Relaxed surfaces of Ba4Sb6O19 (Pn-3)

Miller indices refer to the conventional cell with roughly a = 9.7 Å. A slab's termination, or an adsorbate's site, needn't be the most stable one. Unless it was free, the lattice is the bulk crystal's, which may come from another functional.

A (100) slab (16 Ba, 76 O and 24 Sb atoms), relaxed in r2SCAN:
116
Lattice="9.6292 0 0 0 9.6292 0 0 0 35.8526" pbc="T T F"
O 0.062 3.267 7.914
O 9.568 6.362 7.914
Ba 8.205 1.715 8.917
Ba 1.425 7.915 8.917
Sb 0 4.815 8.979
O 7.609 4.604 9.179
O 2.021 5.026 9.179
O 4.815 4.815 9.364
O 0 0 10.252
O 6.282 2.699 10.532
O 3.347 6.931 10.532
O 3.561 0.025 10.567
Sb 3.285 4.835 10.586
Sb 6.344 4.794 10.586
O 6.068 9.604 10.567
O 3.336 2.741 10.716
O 0.036 3.49 10.682
O 9.593 6.139 10.682
O 6.293 6.888 10.716
Sb 4.834 1.543 10.927
Sb 4.796 8.086 10.927
Ba 1.246 1.383 11.841
Ba 8.383 8.246 11.841
O 4.815 4.815 11.95
Sb 0 4.815 12.133
O 2.05 4.79 12.127
O 7.579 4.839 12.127
O 4.824 1.494 12.835
O 4.805 8.136 12.835
O 0.114 3.33 13.46
O 9.515 6.3 13.46
O 2.826 0.127 14.01
O 6.803 9.503 14.01
Sb 4.815 0 14.13
Ba 3.333 3.467 14.071
Ba 6.296 6.163 14.071
O 0 0 14.168
Sb 1.532 0.017 15.496
O 1.489 2.019 15.457
O 8.115 1.999 15.527
Sb 9.613 3.276 15.455
O 1.314 4.815 15.486
O 4.815 4.815 15.476
O 8.315 4.815 15.486
Sb 0.016 6.354 15.455
O 1.514 7.63 15.527
O 8.14 7.61 15.457
Sb 8.097 9.612 15.496
O 4.819 1.325 15.599
O 4.811 8.304 15.599
O 0 0 16.809
Ba 6.208 3.425 16.904
Ba 3.421 6.205 16.904
O 6.831 0.064 17.013
O 2.799 9.565 17.013
Sb 4.815 0 17.138
O 9.529 3.313 17.473
O 0.1 6.316 17.473
O 4.915 1.502 18.38
O 4.715 8.128 18.38
Sb 0 4.815 18.715
O 7.613 4.75 18.84
O 2.016 4.879 18.84
Ba 8.235 1.39 18.949
Ba 1.394 8.239 18.949
O 4.815 4.815 19.044
O 6.329 2.816 20.326
O 9.625 3.489 20.253
O 0.004 6.14 20.253
O 3.3 6.813 20.326
O 0 0 20.377
O 3.5 0 20.367
O 6.129 0 20.367
Sb 4.831 1.539 20.398
O 3.325 2.796 20.395
Sb 3.282 4.798 20.356
Sb 6.347 4.832 20.356
O 6.304 6.833 20.395
Sb 4.799 8.09 20.398
Sb 0 4.815 21.722
O 4.815 4.815 21.685
Ba 1.482 1.348 21.781
O 1.989 4.688 21.842
O 7.64 4.941 21.842
Ba 8.147 8.281 21.781
O 4.701 1.485 22.392
O 4.929 8.144 22.392
O 9.62 3.321 23.018
O 0.009 6.308 23.018
O 2.764 0.025 23.726
Sb 4.815 0 23.719
O 6.865 9.604 23.726
O 0 0 23.903
Ba 3.568 3.432 24.011
Ba 6.061 6.198 24.011
Sb 9.61 3.272 24.925
Sb 0.019 6.358 24.925
O 1.478 2.074 25.136
O 8.151 7.555 25.136
O 4.778 1.324 25.171
O 4.851 8.305 25.171
Sb 8.1 0.021 25.267
O 8.161 2.116 25.321
O 1.253 4.79 25.286
O 8.376 4.84 25.286
O 1.468 7.513 25.321
Sb 1.53 9.609 25.267
O 4.815 4.815 25.601
O 0 0 26.488
O 6.835 0.211 26.674
O 2.794 9.418 26.674
Sb 4.815 0 26.874
Ba 6.239 3.1 26.936
Ba 3.39 6.529 26.936
O 4.753 1.548 27.938
O 4.876 8.082 27.938

A (211) slab (24 Ba, 114 O and 36 Sb atoms), relaxed in r2SCAN:
174
Lattice="13.6178 0 0 0 16.6783 0 0 0 26.9572" pbc="T T F"
O 10.597 4.944 6.771
O 9.783 12.694 7.413
O 4.131 7.313 7.798
O 13.076 13.094 7.95
Ba 0.299 16.329 7.912
O 13.5 4.89 8
O 4.982 15.574 7.997
O 2.752 4.663 8.113
Sb 11.615 4.777 8.25
Ba 9.017 9.949 8.156
Ba 4.553 9.999 8.319
O 4.305 12.867 8.403
O 0.232 2.193 8.473
Sb 11.24 12.908 8.513
O 9.145 7.561 8.636
O 13.488 10.465 8.596
O 9.085 15.817 8.594
Sb 3.7 14.59 8.95
Sb 3 6.501 9.024
O 1.713 13.781 9.045
Sb 1.209 3.896 9.1
O 6.857 10.899 9.094
Sb 0.884 12.03 9.113
Ba 6.937 13.398 9.112
O 11.244 3.107 9.184
Ba 6.773 0.347 9.305
O 2.126 8.249 9.338
O 2.441 16.225 9.284
O 11.797 0.312 9.366
O 6.854 2.697 9.544
O 11.547 8.652 9.482
O 10.972 11.339 9.552
O 2.397 10.97 9.743
O 11.363 14.355 9.726
O 11.178 5.79 9.841
O 2.543 2.617 9.961
Sb 12.602 1.954 10.113
O 1.57 5.591 10.105
Sb 10.124 15.912 10.139
Sb 10.088 7.455 10.234
Sb 12.417 10.148 10.281
Ba 8.787 3.57 10.481
Ba 4.992 3.607 10.604
O 4.215 6.229 10.565
O 4.602 14.547 10.648
O 13.585 3.585 10.665
O 13.411 12.066 10.697
O 0.455 0.718 10.762
Sb 2.417 0.879 10.917
O 9.267 0.852 10.939
O 4.297 9.108 10.888
O 4.397 0.752 11.005
O 9.226 9.135 11.019
Sb 2.286 9.316 10.95
O 8.779 14.664 11.025
O 8.791 6.224 11.153
O 0.339 9.364 11.236
Ba 13.614 14.846 11.215
Ba 6.802 10.32 11.617
O 11.596 2.099 11.785
O 11.163 15.998 11.883
O 11.059 7.546 12.027
O 6.402 7.586 11.988
O 2.533 15.897 12.038
O 6.522 15.954 12.008
Sb 4.458 7.467 12.144
O 11.634 10.285 12.066
O 2.457 7.714 12.151
Sb 4.584 15.792 12.2
O 6.72 4.787 12.434
Ba 11.588 4.77 12.36
O 6.849 13.126 12.391
Ba 2.071 4.693 12.497
O 2.411 10.513 12.526
O 2.332 1.966 12.609
Sb 10.219 0.926 12.7
Sb 7.817 6.421 12.841
Sb 10.123 9.164 12.798
Sb 7.943 14.766 12.788
O 9.206 2.553 13.096
O 4.293 5.896 13.304
O 9.012 10.704 13.294
O 4.643 3.178 13.403
O 4.977 11.404 13.419
O 0.013 13.964 13.413
O 4.389 14.251 13.376
O 13.605 5.494 13.544
Ba 13.576 7.933 13.49
O 8.641 8.054 13.538
Ba 0.042 11.525 13.467
O 9.228 5.207 13.581
O 8.975 16.281 13.554
O 4.606 8.754 13.664
O 9.325 13.562 13.654
O 4.412 0.227 13.861
Sb 5.801 13.037 14.117
Sb 5.675 4.692 14.169
Sb 3.495 10.294 14.159
O 11.286 0.814 14.349
Sb 3.398 1.854 14.257
O 11.207 8.945 14.431
O 6.897 14.671 14.523
Ba 11.547 14.765 14.46
O 6.768 6.332 14.566
Ba 2.029 14.688 14.597
Sb 9.034 3.666 14.757
O 11.161 11.744 14.807
Sb 9.16 11.991 14.813
O 7.095 3.504 14.949
O 11.085 3.561 14.919
O 1.984 9.173 14.892
O 2.559 11.912 14.931
O 7.216 11.872 14.969
O 2.455 3.46 15.074
O 2.022 0.681 15.172
Ba 6.816 9.138 15.34
Ba 0.004 4.612 15.743
O 13.279 10.095 15.721
O 4.827 13.234 15.804
O 4.839 4.794 15.932
O 4.392 10.323 15.939
O 4.351 1.928 16.018
Sb 11.201 1.901 16.041
O 9.22 2.028 15.952
Sb 11.332 10.142 16.007
O 9.321 10.35 16.07
O 13.162 2.062 16.195
O 9.016 4.911 16.309
O 0.207 7.392 16.26
O 0.033 15.873 16.293
O 9.403 13.229 16.392
Ba 8.626 15.851 16.354
Ba 4.831 15.888 16.476
Sb 1.201 9.31 16.676
Sb 3.53 12.003 16.723
Sb 1.015 0.825 16.844
Sb 3.493 3.546 16.818
O 12.048 13.867 16.853
O 11.075 0.163 16.996
O 2.44 13.668 17.116
O 2.255 5.103 17.231
O 11.221 8.488 17.214
O 6.764 0.083 17.413
O 2.646 8.119 17.406
O 2.07 10.806 17.475
O 1.821 2.467 17.591
O 11.492 11.209 17.62
Ba 6.844 2.433 17.653
O 11.177 3.233 17.673
Ba 6.681 6.06 17.845
Sb 12.734 7.428 17.844
O 2.374 16.351 17.773
O 11.905 5.678 17.912
O 6.761 8.559 17.864
Sb 10.618 12.957 17.933
Sb 12.409 15.562 17.857
Sb 9.918 4.869 18.007
O 4.473 11.897 18.321
O 4.533 3.641 18.363
Sb 2.378 6.551 18.444
O 0.13 8.993 18.362
O 13.386 0.587 18.484
O 9.313 6.591 18.554
Ba 9.065 9.459 18.638
Sb 2.003 14.681 18.708
Ba 4.601 9.509 18.801
O 10.866 14.795 18.844
Ba 13.319 3.129 19.045
O 8.636 3.884 18.96
O 0.542 6.364 19.007
O 0.118 14.569 18.957
O 9.487 12.145 19.159
O 3.834 6.764 19.544
O 3.021 14.514 20.186

A (110) slab (16 Ba, 76 O and 24 Sb atoms), relaxed in r2SCAN with the first 50 atoms held:
116
Lattice="9.6292 0 0 0 13.6178 0 0 0 29.3739" pbc="T T F"
O 9.56 2.479 12.367
O 4.884 9.288 12.367
O 1.315 0 12.731
O 4.815 0 12.731
O 8.314 0 12.731
Ba 6.213 1.978 12.731
Ba 8.231 4.831 12.731
O 0 6.809 12.731
O 3.5 6.809 12.731
O 6.129 6.809 12.731
Ba 8.231 8.787 12.731
Ba 6.213 11.64 12.731
O 4.884 4.33 13.096
O 9.56 11.139 13.096
Sb 0 1.084 13.816
Sb 4.815 7.893 13.816
Ba 3.416 0 14.709
O 8.134 2.032 14.665
Ba 1.398 6.809 14.709
O 6.31 8.841 14.665
O 1.495 1.934 14.763
O 3.32 8.743 14.763
O 6.825 4.412 15.029
O 7.619 11.221 15.029
O 2.804 4.511 15.128
Sb 4.815 4.489 15.051
Sb 0 11.298 15.051
O 2.01 11.32 15.128
O 4.815 2.475 15.206
O 0 4.334 15.206
O 4.745 6.445 15.21
O 0 9.284 15.206
O 4.815 11.143 15.206
O 0.07 13.254 15.21
Sb 1.534 3.404 16.136
Sb 8.096 3.404 16.136
Sb 3.281 10.213 16.136
Sb 6.348 10.213 16.136
O 4.745 0.364 17.061
O 2.804 2.298 17.144
O 0 2.475 17.065
O 4.815 4.334 17.065
O 0.07 7.173 17.061
O 2.01 9.107 17.144
O 4.815 9.284 17.065
O 0 11.143 17.065
Sb 4.815 2.32 17.22
O 6.825 2.396 17.242
Sb 0 9.129 17.22
O 7.619 9.205 17.242
O 0.265 5.804 7.166
O 4.55 12.613 7.166
Ba 3.199 6.716 7.573
Ba 1.616 13.525 7.573
O 7.679 4.198 8.1
O 6.765 11.007 8.1
Sb 0.066 4.321 8.228
Sb 4.749 11.13 8.228
O 4.877 4.094 8.333
O 9.567 10.903 8.333
O 3.163 1.573 8.389
O 0.182 2.371 8.398
O 2.119 4.402 8.374
O 1.652 8.382 8.389
O 4.633 9.18 8.398
O 2.696 11.211 8.374
Sb 3.339 3.21 9.358
Sb 6.422 3.549 9.403
Sb 1.476 10.019 9.358
Sb 8.022 10.358 9.403
O 0.2 0.341 10.216
O 9.622 4.352 10.206
O 4.615 7.15 10.216
O 4.822 11.161 10.206
O 5.012 2.443 10.303
O 9.431 9.252 10.303
Sb 0.105 2.287 10.432
O 7.69 2.383 10.369
Sb 4.709 9.096 10.432
O 6.754 9.192 10.369
O 2.056 2.429 10.67
O 3.422 4.801 10.67
Ba 1.466 6.772 10.712
O 2.759 9.238 10.67
O 1.393 11.61 10.67
Ba 3.348 13.581 10.712
O 6.394 4.924 10.775
O 8.049 11.733 10.775
Sb 4.801 5.733 11.647
Sb 0.014 12.542 11.647
O 8.016 4.892 17.446
O 6.428 11.7 17.446
O 1.473 4.862 17.521
O 3.341 11.671 17.521
Ba 3.409 6.765 17.666
Ba 1.405 13.574 17.666
Sb 9.537 5.628 18.424
Sb 4.907 12.437 18.424
O 4.802 2.6 19.191
O 0.012 9.409 19.191
O 6.249 0.143 19.473
O 4.928 6.8 19.493
O 8.195 6.952 19.473
O 9.516 13.609 19.493
Ba 8.403 2.033 19.573
Ba 6.261 4.911 19.563
O 1.258 6.761 19.612
Ba 6.041 8.842 19.573
Ba 8.183 11.72 19.563
O 3.556 13.57 19.612
O 9.203 4.424 19.838
O 5.241 11.233 19.838
Sb 4.859 1.094 20.399
Sb 9.585 7.903 20.399
O 5.367 1.814 21.985
O 9.076 8.623 21.985
